Relaxed structures: amorphous As6Se50Te44

A learned potential made each cell by melting and quenching, and DFT then relaxed it at 0 K.

A cell of the glass, with its volume free (As6Se50Te44), relaxed in r2SCAN+rVV10:
100
Lattice="14.9288 0 0 0 14.9288 0 0 0 14.9288" pbc="T T T"
Se 0.04 6.863 0.03
Te 13.141 3.077 0.362
Se 7.262 4.289 0.482
Te 2.116 13.065 0.554
Se 3.393 0.407 0.792
Te 1.663 5.075 0.787
Se 9.284 7.449 0.939
Te 13.387 11.441 1.101
Se 4.822 3.548 1.294
Se 11.572 14.758 1.354
As 0.58 8.641 1.64
Se 9.478 11.059 1.738
Se 3.96 10.021 1.808
Te 11.389 4.235 2.11
Se 14.894 3.884 2.342
Te 8.525 1.104 2.525
As 2.289 1.663 2.547
Se 13.333 9.218 2.501
Se 0.148 0.57 2.718
Te 5.712 8.372 2.678
Te 11.068 12.75 2.924
Se 10.174 7.132 3.086
Te 1.013 13.049 3.124
Se 3.726 6.725 3.286
Te 4.891 13.884 3.338
Te 8.365 3.753 3.417
Te 7.492 11.016 3.451
Te 4.722 4.439 3.625
Te 2.621 10.401 3.988
Te 14.376 6.315 4.122
Se 3.659 0.881 4.435
Se 8.23 7.034 4.459
Se 7.833 14.912 4.689
Se 11.627 0.764 4.935
Te 4.72 11.998 5.341
As 11.657 3.117 5.414
Te 1.008 4.484 5.609
Te 8.429 9.44 5.574
Se 9.279 3.417 5.781
Se 14.81 8.225 5.797
Se 11.519 6.444 6.192
As 9.716 0.223 6.285
Se 10.494 12.853 6.257
Te 14.114 12.922 6.406
Se 0.318 0.243 6.458
Se 5.695 6.691 6.783
Se 1.035 11.135 6.938
Se 5.891 2.707 6.995
Te 4.417 8.896 7.081
Se 6.798 13.345 7.12
Se 12.342 10.053 7.16
Se 8.546 11.839 7.358
As 13.187 7.769 7.535
Te 3.528 3.155 7.897
Se 11.879 3.187 7.871
Se 0.04 4.869 7.922
Te 9.597 7.021 7.872
Te 2.859 12.027 8.474
Se 3.077 0.765 8.651
Se 14.697 0.904 8.689
Se 12.36 1.044 8.674
Te 6.139 10.154 8.832
Te 6.997 1.639 9.039
Se 5.456 6.092 9.069
Te 1.674 6.444 9.175
Se 0.393 8.579 9.384
Te 11.41 10.865 9.399
Se 11.065 7.56 9.93
Te 8.835 3.399 10.067
Te 7.044 7.824 10.145
Te 11.93 5.192 10.586
Se 6.196 13.384 10.804
Se 13.428 11 10.907
Se 3.556 0.639 10.991
Se 2.596 11.494 10.975
Se 3.921 9.574 11.326
Te 8.582 12.87 11.398
Te 1.171 4.315 11.678
Te 3.885 4.522 11.846
As 7.198 4.486 11.815
Te 13.787 8.599 11.865
Te 8.791 10.16 11.895
Te 1.271 0.298 12.071
Se 11.751 14.12 12.462
Se 8.532 6.314 12.582
Se 12.651 5.872 12.864
Te 2.301 8.257 12.924
Te 9.833 0.68 13.235
Se 11.206 2.806 13.165
Te 4.952 13.443 13.179
Se 1.104 2.404 13.502
Se 7.258 2.786 13.63
Se 11.837 8.664 13.737
Te 4.168 6.507 13.844
Te 7.082 10.009 14.221
Se 11.578 10.923 14.166
Te 13.386 14.233 14.519
Te 9.913 5.177 14.622
Se 0.555 10.384 14.814
Te 6.998 12.677 14.82

A cell of the glass, with its volume free (As6Se50Te44), relaxed in r2SCAN+rVV10:
100
Lattice="14.795 0 0 0 14.795 0 0 0 14.795" pbc="T T T"
Te 4.684 4.967 0.227
Te 11.12 9.816 0.328
Se 13.16 13.676 0.492
Te 4.69 0.835 1.021
Te 6.537 6.762 1.193
Se 11.635 3.457 1.49
Se 5.868 3.02 1.584
Se 10.657 5.57 1.808
Te 0.295 5.755 1.844
Se 8.428 0.926 2.139
Te 1.119 9.073 2.102
Se 8.536 11.791 2.126
Se 12.286 10.961 2.271
Se 1.461 11.675 2.293
Se 5.008 10.399 2.397
Se 1.089 1.115 2.776
Te 9.977 13.839 2.847
Te 6.18 12.468 2.947
Se 3.219 0.072 2.951
Te 2.652 4.815 3.04
Se 9.466 8.195 3.225
Te 13.334 3.249 3.434
Te 13.53 8.93 3.66
As 9.637 5.702 4.011
Se 7.406 8.739 4.242
Te 6.051 4.741 4.45
Se 13.414 13.074 4.522
Te 3.472 9.31 4.628
Te 1.583 2.845 4.709
Te 1.103 12.301 4.704
Te 11.77 1.358 4.881
Te 9.391 2.791 4.89
Se 6.143 0.611 5.136
Se 14.604 6.827 5.241
Se 11.593 5.951 5.409
Te 11.008 8.637 5.658
Se 10.366 11.313 5.676
Te 4.813 2.652 5.911
Se 7.787 12.896 6.263
Se 5.598 6.243 6.495
Se 2.708 4.871 6.564
Te 1.626 7.924 6.615
Te 7.716 7.726 6.668
Te 4.932 10.206 6.769
Se 3.858 12.578 6.795
Se 0.259 1.078 7.045
Te 12.65 12.798 6.97
Se 9.358 4.059 7.121
Se 0.51 10.182 7.264
As 6.252 14.36 7.423
As 8.917 11.225 7.602
Se 0.118 13.697 7.945
Se 8.214 0.849 8.139
Se 11.843 8.957 8.214
Te 7.135 3.12 8.436
Te 2.989 1.489 8.639
Te 14.251 3.287 8.663
Se 2.334 4.046 8.741
Te 11.692 1.851 8.807
Se 3.156 13.045 9.022
Te 11.463 6.563 9.109
Se 9.863 12.859 9.107
Se 8.012 6.288 9.274
Se 4.389 7.149 9.489
Te 14.602 9.511 9.615
Se 5.154 1.796 10.04
Te 13.805 5.693 10.25
Te 5.424 13.307 10.32
Se 12.73 0.202 10.514
Te 5.957 10.6 10.538
Te 10.152 3.45 10.605
Se 2.051 9.89 10.857
Te 11.219 11.598 10.948
As 2.491 7.556 10.983
Te 6.374 6.642 11.12
Te 9.401 9.49 11.324
Se 10.992 7.553 11.53
Se 14.654 12.771 11.61
Se 8.268 14.345 11.613
Te 1.783 0.313 11.801
Se 11.883 3.28 12.446
Se 3.222 2.444 12.481
As 11.676 0.882 12.681
Se 7.857 4.706 12.786
Te 7.153 1.452 12.933
Se 3.588 7.623 13.227
As 6 10.25 13.196
Te 14.533 8.232 13.31
Se 12.776 10.327 13.294
Te 8.504 12.738 13.647
Te 8.51 6.781 13.937
Se 3.684 9.856 13.876
Te 0.467 4.762 14.006
Te 0.289 12.296 13.994
Se 5.997 12.499 13.998
Se 2.265 13.979 14.092
Se 13.486 0.958 14.301
Se 12.995 6.709 14.481
Se 2.32 2.931 14.617
Te 9.216 2.033 14.735

A cell of the glass, with its volume free (As6Se50Te44), relaxed in r2SCAN+rVV10:
100
Lattice="14.8225 0 0 0 14.8225 0 0 0 14.8225" pbc="T T T"
Se 2.7 4.893 0.384
Se 5.794 2.564 0.533
Te 0.94 0.08 1.083
Se 12.351 4.579 1.052
Se 1.716 9.967 1.263
Te 3.595 11.925 1.495
As 3.731 3.11 1.713
Te 11.733 1.899 1.866
Se 11.369 8.424 1.934
Te 9.329 13.347 1.875
Se 5.727 13.837 1.928
Se 7.834 4.845 2.134
As 5.884 6.098 2.142
Te 0.33 7.102 2.651
Te 2.989 8.391 2.816
Se 5.021 10.285 2.821
Se 8.108 8.726 2.971
Se 11.363 14.199 3.051
Se 13.249 11.126 3.211
As 9.88 7.076 3.36
Se 0.271 12.644 3.446
Se 4.446 4.592 3.465
Se 8.232 1.52 3.688
Te 14.552 2.014 3.735
Se 5.289 0.382 3.846
Te 10.325 3.171 3.89
Se 6.357 7.616 4.034
Se 12.337 5.289 4.171
Te 13.989 9.129 4.584
Te 7.808 12.531 4.81
Se 0.707 5.8 4.859
Te 3.052 14.565 4.945
Te 14.111 14.469 5.048
Te 2.24 2.366 5.112
Se 10.164 7.892 5.656
Se 2.305 10.635 5.726
Te 8.783 0.251 5.827
Te 2.975 6.548 5.812
Se 9.767 11.314 5.902
Te 4.786 11.264 5.999
Se 6.463 4.868 6.062
Te 11.44 5.79 6.456
Te 5.763 2.495 6.695
Se 10.214 2.526 6.823
Te 2.09 8.681 7.346
Te 12.975 10.399 7.275
Se 14.458 3.752 7.663
Se 7.724 5.553 7.939
Te 13.217 1.547 8.015
Se 8.934 10.851 8.063
Se 1.006 13.222 8.152
Se 11.006 14.028 8.215
Te 3.747 2.844 8.54
Te 13.437 7.177 8.57
Se 4.59 11.541 8.59
Se 9.009 2.431 8.851
Te 4.011 14.003 8.91
Te 10.947 8.592 9.011
Te 0.151 10.989 9.105
Se 6.488 14.754 9.056
Se 6.139 8.763 9.328
As 10.628 12.055 9.507
Se 13.49 4.812 9.615
Te 0.148 0.224 9.731
Te 6.007 6.269 9.721
Te 2.124 6.806 10.254
Te 10.171 0.691 10.397
Se 5.315 3.211 10.525
Se 9.435 7.226 10.734
Se 0.066 8.15 10.929
Te 7.988 9.333 11.109
Se 9.216 13.157 11.14
As 6.074 0.918 11.183
Se 1.689 4.615 11.528
Se 13.139 12.454 11.656
Se 8.182 1.783 11.99
Te 6.122 11.955 12.049
Se 10.735 4.267 12.15
Se 12.523 10.155 12.141
Se 12.363 5.945 12.311
Te 3.557 10.749 12.289
Te 2.139 13.176 12.273
Te 4.387 7.498 12.521
Se 2.93 1.91 12.762
As 3.605 4.305 13.049
Se 7.267 5.312 13.223
Te 1.193 8.839 13.469
Se 11.003 0.641 13.704
Te 9.645 10.833 13.814
Se 0.832 1.603 13.869
Te 12.835 13.668 13.876
Te 14.012 4.854 13.961
Te 6.626 7.593 14.132
Se 13.595 9.595 14.12
Te 9.497 4.711 14.464
Te 10.108 8.154 14.53
Se 0.884 12.675 14.46
Se 8.873 0.086 14.644
Te 4.694 0.377 14.645
Te 6.964 11.233 14.595

A cell of the glass, with its volume free (As6Se50Te44), relaxed in r2SCAN+rVV10:
100
Lattice="14.8346 0 0 0 14.8346 0 0 0 14.8346" pbc="T T T"
Te 14.46 8.125 0.163
Se 5.229 9.83 0.239
Se 10.809 9.542 0.301
Te 3.295 12.93 0.404
Te 0.355 0.254 0.483
Se 5.59 2.184 0.695
Se 14.441 4.005 0.723
Te 9.829 12.797 1.086
Se 3.405 1.174 1.298
Te 13.949 12.722 1.345
Te 6.83 6.708 1.444
Se 8.056 14.59 1.457
Se 12.323 8.158 1.572
Te 1.565 5.093 1.674
Te 1.423 9.824 1.693
Te 11.078 2.695 2.25
Te 9.137 9.874 2.322
Se 14.448 1.691 2.514
Se 11.84 13.527 2.582
Te 8.369 3.005 2.751
Se 8.944 7.406 2.992
Se 6.552 13.954 3.139
Te 2.73 2.786 3.202
Te 4.898 6.375 3.347
Te 4.371 9.748 3.269
Se 12.126 5.465 3.834
Te 13.016 10.458 3.912
Se 1.659 13.609 3.928
Te 5.343 3.694 4.083
Se 1.235 5.374 4.3
Se 14.556 14.821 4.357
Te 6.753 10.493 4.7
Te 11.634 1.674 4.753
Te 13.84 3.766 4.825
Se 8.257 4.485 4.784
Se 14.26 8.405 4.793
Se 7.517 0.451 4.938
Se 3.318 14.648 5.276
Se 12.474 7.017 5.578
Se 3.201 9.128 5.561
Se 13.752 11.93 5.908
Te 9.423 8 5.952
Se 6.885 8.422 6.202
Te 3.833 11.361 6.687
Se 10.567 13.706 6.708
Te 1.727 2.727 6.812
Te 9.516 2.67 6.752
Se 6.758 14.214 6.834
Te 8.516 12.367 7.405
Se 4.685 5.289 7.475
Te 1.795 14.804 7.486
Se 12.528 10.876 7.584
Se 10.82 0.698 8.15
Te 12.471 4.633 8.063
Te 5.555 2.996 8.224
Te 14.209 8.995 8.242
Se 2.068 11.765 8.337
Se 5.866 10.704 8.372
Te 0.059 5.889 8.613
Se 7.954 3.711 8.651
Te 10.184 7.709 8.7
Se 1.43 3.754 9.139
Se 3.056 7.9 9.179
Se 6.804 7.037 9.456
As 4.602 6.095 9.75
Se 9.148 9.784 9.746
As 4.454 13.76 9.667
Se 14.762 0.53 9.765
Se 12.358 3.085 10.095
Te 14.369 12.838 10.171
Se 6.413 0.309 10.333
Se 5.246 11.57 10.462
As 2.161 1.247 10.743
Te 14.104 9.485 10.947
Se 11.204 12.717 10.965
As 10.572 4.236 11.189
Te 3.176 9.232 11.321
Te 7.274 8.776 11.382
Te 5.205 2.269 11.54
Se 9.136 2.283 11.513
Se 3.021 13.981 11.576
Te 11.615 8.404 11.708
Te 8.767 12.814 11.786
Se 1.668 5.363 12.271
Te 7.271 4.822 12.634
Te 13.113 6.206 12.617
Se 1.219 2.218 12.704
Se 14.445 12.915 12.722
Se 2.051 7.51 13.092
Se 12.272 0.783 13.234
Te 8.78 7.11 13.191
As 12.057 13.19 13.186
Se 8.464 10.772 13.287
Se 11.454 4.432 13.465
Te 3.33 3.866 13.644
Se 6.073 0.908 13.652
Te 5.106 6.223 13.687
Te 9.925 1.521 13.832
Te 5.817 12.195 14.121
As 2.908 10.464 14.471

A cell of the glass, with its volume free (As6Se50Te44), relaxed in r2SCAN+rVV10:
100
Lattice="14.8006 0 0 0 14.8006 0 0 0 14.8006" pbc="T T T"
Te 11.856 12.377 0.254
Te 1.117 6.743 0.367
Se 3.282 0.999 0.528
Se 14.252 4.889 0.644
Te 8.796 0.215 0.758
Te 12.385 8.587 1.026
Se 14.659 12.438 0.972
Se 8.69 2.927 1.166
Se 11.95 14.72 1.363
Se 6.78 6.526 1.541
Se 4.468 6.583 1.543
Te 3.564 3.19 1.766
Se 8.503 10.675 1.771
Se 5.149 10.435 1.945
Se 14.781 8.475 1.959
Se 14.513 1.829 2.37
Te 2.676 13.663 2.615
Te 11.041 3.828 2.655
As 0.231 4.14 2.822
Se 3.052 9.69 2.764
Te 5.569 13.546 3.243
Se 9.667 5.942 3.275
As 7.391 5.059 3.408
Te 8.416 12.397 3.723
Se 5.634 1.116 4.173
Se 13.083 4.755 4.18
Se 12.257 8.175 4.337
As 9.814 1.3 4.452
Te 2.469 11.524 4.486
Te 1.369 0.652 4.628
Te 14.05 10.175 4.58
Se 12.761 12.327 4.601
Se 12.203 0.981 4.883
Se 6.37 6.614 4.932
Se 10.181 9.047 4.911
Te 7.181 10.112 4.929
Se 3.675 4.16 5.087
Te 1.015 7.223 5.595
Se 9.337 3.204 5.839
Se 1.64 4.639 5.994
Se 8.866 14.569 6.185
Se 4.924 0.889 6.433
Se 3.14 8.509 6.392
Se 2.952 14.363 6.412
Te 5.239 11.115 6.558
Te 12.543 2.644 6.75
Te 5.572 5.094 6.853
As 7.721 1.754 6.983
Te 12.63 12.662 7.201
Te 0.305 1.791 7.257
Se 10.238 11.812 7.393
Te 10.403 9.233 7.504
Te 13.828 6.98 7.787
Se 9.917 6.156 7.859
Te 7.535 6.864 8.514
Te 3.798 7.843 8.766
Se 0.493 5.322 9.054
Te 6.408 10.69 9.072
Se 8.393 1.842 9.24
Te 7.159 13.397 9.166
Te 11.044 1.198 9.288
Se 1.361 13.011 9.293
Se 3.531 11.741 9.404
Se 4.235 0.44 9.556
Se 4.595 4.088 9.986
Te 11.556 6.438 10.026
As 2.401 9.694 10.06
Se 12.476 12.164 10.234
Se 9.481 12.88 10.172
Se 13.699 0.666 10.319
Se 13.793 10.223 10.354
Se 11.141 3.447 10.464
As 1.976 0.155 10.568
Te 11.131 9.137 10.754
Te 6.543 5.486 10.93
Se 5.335 1.884 10.987
Te 0.977 6.453 11.282
Te 13.666 3.189 11.619
Te 8.448 8.229 11.607
Se 0.883 11.766 11.992
Se 3.456 8.726 12.12
Se 9.209 14.251 12.188
Se 13.449 5.983 12.279
Te 12.623 14.012 12.254
Te 6.537 14.118 12.253
Te 2.605 13.608 12.796
Se 1.35 2.73 12.873
Te 5.463 10.058 12.891
Te 9.297 3.614 13.502
Se 13.18 9.461 13.452
Se 6.179 4.323 13.623
Te 12.504 1.66 14.097
Te 10.818 5.773 14.209
Te 3.88 4.876 14.308
Te 9.2 8.029 14.268
Te 0.632 10.562 14.351
Te 0.6 0.959 14.509
Te 8.978 12.179 14.473
Se 6.395 0.384 14.655
Se 4.576 11.598 14.733
